Relaxed structures from a DFT study of Ga on In's site next to a vacancy of In in In2O3 (Ia-3); on the In site with 6 O at a mean 2.19 Å and the In site with 6 O at a mean 2.19 Å

They can include metastable forms, forms that only their symmetry keeps from distorting, and reference structures, such as a clean host or a free molecule. Many lattices were held, and may come from another functional. Learned potentials proposed many of the starting structures, and made any amorphous part.

A supercell with the defect (1 Ga, 62 In and 96 O atoms, net moment 1 μB), relaxed in HSE06:
159
Lattice="0 -10.157 -10.157 0 -10.157 10.157 -10.157 0 10.157" pbc="T T T"
In -2.189 -10.159 -7.6
In -0.019 -7.611 -7.289
O -1.002 -11.57 -6.446
O -1.421 -8.816 -6.051
In -2.516 -12.359 -5.074
In -0.009 -5.083 -5.071
O -1.401 -13.89 -4.114
O -3.671 -8.818 -4.109
O -4.131 -11.592 -3.757
O -0.973 -6.497 -3.718
O -1.355 -11.131 -3.63
In -2.153 -15.189 -2.554
In -2.89 -10.157 -2.54
In -2.18 -5.111 -2.526
In -5.076 -12.698 -2.198
O -3.722 -14.263 -1.425
O -0.948 -13.786 -1.362
O -6.426 -11.117 -1.415
O -1.356 -9.224 -1.416
O -0.996 -3.642 -1.352
O -4.133 -8.716 -1.331
O -1.41 -16.563 -0.977
O -3.676 -11.496 -0.972
O -1.411 -6.431 -0.968
In -5.073 -15.214 0.017
In -2.517 -13.023 -0.023
In -7.626 -12.349 -0.004
In -5.082 -10.15 0.008
In -2.51 -7.971 0.004
In -0.01 -5.078 -0.008
In -2.555 -2.872 -0.012
O -1.396 -11.499 0.945
O -1.455 -1.328 0.928
O -3.652 -16.572 0.982
O -6.505 -8.796 1.034
O -3.667 -6.409 0.977
O -0.972 -18.892 1.332
O -4.086 -13.806 1.337
O -6.061 -11.573 1.348
O -4.131 -3.626 1.331
O -1.321 -14.262 1.412
O -8.83 -11.131 1.414
O -3.753 -9.181 1.439
O -0.978 -8.753 1.363
O -6.421 -6.036 1.426
O -1.371 -4.093 1.407
In -0.005 -12.693 2.194
In -5.079 -7.622 2.217
In -0.022 -2.539 2.192
In -2.869 -15.235 2.536
In -2.165 -10.157 2.507
In -2.885 -5.078 2.537
In -7.295 -10.174 2.556
In -5.107 -2.536 2.838
In -5.079 -12.716 2.867
In -0.018 -7.617 2.878
O -3.704 -11.153 3.616
O -8.827 -9.162 3.588
O -3.772 -0.985 3.621
O -4.1 -16.665 3.742
O -1.345 -16.206 3.657
O -6.43 -14.266 3.654
O -9.209 -13.852 3.696
O -0.963 -11.575 3.735
O -4.127 -6.518 3.748
O -1.364 -6.058 3.661
O -6.421 -4.121 3.66
O -6.075 -8.748 3.884
O -3.655 -13.904 4.1
O -6.468 -11.506 4.104
O -1.451 -8.826 4.142
O -8.741 -6.368 4.071
O -3.667 -3.739 4.091
In -5.015 -10.226 5.022
In -7.72 -7.913 5.036
In -2.524 -17.442 5.097
In -5.082 -15.256 5.068
In -7.648 -13.047 5.057
In -2.503 -12.376 5.052
In -10.118 -10.143 5.139
In -2.543 -7.276 5.083
In -5.074 -5.087 5.074
In -0.005 -5.075 5.081
In -7.625 -2.889 5.056
O -8.861 -11.62 5.875
O -6.497 -16.591 6.058
O -1.414 -13.894 6.052
O -3.76 -8.81 6.076
O -6.464 -6.575 6.1
O -9.19 -8.599 6.293
O -6.042 -13.836 6.409
O -4.059 -11.608 6.393
O -0.978 -6.516 6.423
O -6.054 -3.707 6.417
O -6.422 -19.353 6.487
O -3.738 -16.204 6.507
O -8.8 -14.31 6.495
O -1.339 -11.123 6.504
O -3.711 -6.025 6.498
O -8.802 -4.11 6.484
O -6.179 -9.673 7.094
In -5.084 -17.765 7.277
In -10.016 -12.621 7.319
In -4.986 -7.526 7.37
In -7.282 -15.203 7.622
In -2.879 -10.157 7.618
In -7.276 -5.082 7.631
In -5.047 -12.755 7.896
In -10.148 -17.767 7.961
In -10.084 -7.686 7.957
O -6.199 -10.553 8.066
O -8.803 -16.199 8.744
O -3.747 -14.269 8.739
O -1.34 -9.187 8.726
O -8.803 -5.997 8.735
O -6.057 -16.573 8.821
O -6.035 -6.472 8.847
O -9.188 -1.414 8.798
O -4.058 -8.711 8.851
O -9 -11.805 9.021
O -8.722 -18.962 9.194
O -6.549 -13.648 9.196
O -3.787 -11.493 9.162
O -6.485 -3.718 9.184
O -8.866 -8.684 9.365
In -10.142 -15.207 10.135
In -10.051 -10.212 10.084
In -7.623 -17.418 10.173
In -5.103 -15.193 10.175
In -5.069 -10.106 10.197
In -2.506 -7.937 10.178
In -7.65 -7.259 10.176
Ga -7.753 -12.467 10.258
O -8.665 -13.89 11.119
O -6.481 -8.816 11.133
O -8.751 -3.719 11.106
O -6.197 -11.639 11.242
O -9.199 -16.637 11.49
O -9.212 -6.452 11.532
O -8.797 -11.209 11.607
O -3.731 -9.181 11.6
O -6.428 -6.049 11.586
In -5.081 -7.606 12.368
In -7.968 -15.22 12.687
In -7.315 -10.159 12.652
In -7.986 -5.077 12.695
O -8.831 -9.188 13.805
O -9.198 -13.808 13.885
O -6.069 -8.751 13.877
O -6.511 -11.517 14.169
O -8.748 -6.437 14.277
In -10.155 -10.154 15.236
In -5.082 -10.161 15.214
In -7.623 -7.964 15.23
O -8.72 -11.504 16.191
O -9.183 -8.742 16.586
In -10.15 -12.701 17.425
In -7.959 -10.155 17.77
In -10.155 -10.157 20.308
